Relaxed surfaces of TbFeO3 (R-3)

Miller indices refer to the conventional cell with roughly a = 5.4 Å, c = 14.9 Å. A slab's termination, or an adsorbate's site, needn't be the most stable one. Unless it was free, the lattice is the bulk crystal's, which may come from another functional.

A (2-1-13) slab (10 Fe, 30 O and 10 Tb atoms), relaxed in r2SCAN+U with the first 16 atoms held:
50
Lattice="5.7544 0 0 2.563 9.0511 0 0 0 26.7496" pbc="T T F"
O 3.776 0.284 11.274
O 4.829 3.694 11.423
Tb 1.25 2.905 11.96
Tb 7.067 6.146 12.423
O 3.488 5.357 12.96
O 4.541 8.767 13.109
Fe 3.939 0.514 13.253
O 5.448 1.819 13.389
O 2.869 2.343 13.361
Fe 4.378 3.649 13.496
O 6.339 4.447 13.64
O 7.392 7.857 13.79
Tb 3.813 7.068 14.327
Tb 1.313 1.258 14.789
O 3.488 0.469 15.326
O 4.541 3.879 15.476
O 6.048 4.303 8.166
O 5.586 1.109 8.261
Tb 5.277 6.446 8.36
O 7.406 6.624 8.429
O 2.612 2.763 8.646
Fe 1.641 1.192 8.736
O 5.162 8.619 8.789
Fe 1.961 4.699 8.889
O 3.823 5.076 9.147
Tb 4.714 2.96 9.231
Tb 7.494 8.504 9.627
O 1.019 1.078 10.589
O 1.925 4.649 10.843
O 5.518 6.664 10.8
Fe 3.931 5.457 11.046
O 2.978 7.298 11.086
Fe 4.569 8.517 11.184
Fe 6.311 4.697 15.566
O 2.149 5.916 15.664
Fe 6.95 7.757 15.705
O 5.363 6.55 15.95
O 3.201 8.565 15.906
O 1.544 3.085 16.16
Tb 3.387 4.711 17.124
Tb 3.604 1.203 17.52
O 7.059 8.138 17.603
Fe 3.166 8.515 17.861
Fe 0.922 2.971 18.014
O 5.719 4.595 17.96
O 5.706 1.4 18.104
O 3.476 6.59 18.321
Tb 5.605 6.767 18.391
O 2.732 3.054 18.488
O 4.834 8.911 18.584

A (01-12) slab (6 Fe, 18 O and 6 Tb atoms), relaxed in r2SCAN+U:
30
Lattice="5.4311 0 0 0 5.7544 0 0 0 25.8065" pbc="T T F"
O 0.691 3.648 7.831
O 1.708 0.869 7.969
Tb 2.618 4.602 8.014
Fe 0.147 1.872 8.374
O 4.322 0.346 8.746
O 3.803 2.943 9.013
Fe 2.751 1.404 9.668
Tb 5.376 4.494 9.854
O 0.942 2.213 10.129
O 2.091 5.073 10.163
O 3.403 1.157 11.555
O 4.469 4.089 11.86
Tb 5.41 1.969 12.051
Fe 2.712 4.989 12.074
O 1.594 3.509 12.841
O 1.121 0.312 12.966
Fe 0.004 4.586 13.732
Tb 2.736 1.851 13.754
O 3.678 5.485 13.946
O 4.742 2.663 14.251
O 0.624 4.502 15.644
O 1.774 1.607 15.676
Tb 2.77 5.08 15.951
Fe 5.394 2.415 16.138
O 4.343 0.876 16.793
O 3.823 3.474 17.06
Fe 2.568 1.948 17.432
O 1.007 2.95 17.837
Tb 0.097 4.972 17.792
O 2.024 0.172 17.976

A (10-11) slab (6 Fe, 18 O and 6 Tb atoms), relaxed in r2SCAN+U with the first 12 atoms held:
30
Lattice="5.4311 0 0 -2.7156 5.0734 0 0 0 28.5167" pbc="T T F"
O 1.771 1.296 11.88
O 0.944 3.778 12.163
Fe 2.716 3.015 12.691
O 4.315 1.647 12.96
Tb 2.716 0.036 13.659
O -2.06 4.375 14.001
O 2.06 2.152 14.515
Tb 0 1.418 14.858
O 1.116 4.88 15.557
Fe 2.716 3.512 15.826
O -0.944 2.749 16.353
O 0.944 0.158 16.636
O 1.047 0.027 8.399
O 3.423 1.525 8.462
Fe -0.178 1.389 8.704
Tb 2.727 3.413 9.222
O 0.556 3.024 9.375
Tb 2.641 0.033 10.185
O 4.841 0.558 10.394
O -1.577 3.392 11.079
Fe -0.008 2.084 11.484
Fe 0.008 4.443 17.032
O 1.577 3.135 17.437
O 3.305 0.896 18.122
Tb 0.074 1.421 18.332
O -0.556 3.503 19.142
Tb 2.704 3.114 19.294
Fe 2.893 0.064 19.813
O 1.668 1.427 20.117
O 2.008 5.001 20.055
